Relaxed crystal structures

La6SnO12 (P-1), relaxed in r2SCAN:
{"group": "P-1", "cell": {"a": 6.768, "b": 6.866, "c": 6.971, "alpha": 98.91, "beta": 101.46, "gamma": 96.77}, "sites": [["La", "2i", 0.1483, 0.6084, 0.2817], ["La", "2i", 0.2963, 0.1352, 0.5986], ["La", "2i", 0.3901, 0.7045, 0.8585], ["Sn", "1a", 0, 0, 0], ["O", "2i", 0.0449, 0.7013, 0.9376], ["O", "2i", 0.0606, 0.9586, 0.2959], ["O", "2i", 0.154, 0.4407, 0.5753], ["O", "2i", 0.2965, 0.0647, 0.9554], ["O", "2i", 0.4119, 0.8224, 0.5612], ["O", "2i", 0.4566, 0.5986, 0.1808]]}

Fe8Co2Ge (P-1), relaxed in r2SCAN:
{"group": "P-1", "cell": {"a": 4.747, "b": 4.73, "c": 6.246, "alpha": 69.97, "beta": 77.78, "gamma": 84.66}, "sites": [["Ge", "1a", 0, 0, 0], ["Fe", "2i", 0.1874, 0.9064, 0.3672], ["Co", "2i", 0.3689, 0.815, 0.7243], ["Fe", "2i", 0.5379, 0.722, 0.0897], ["Fe", "2i", 0.7251, 0.6428, 0.4548], ["Fe", "2i", 0.9149, 0.555, 0.8148]]}
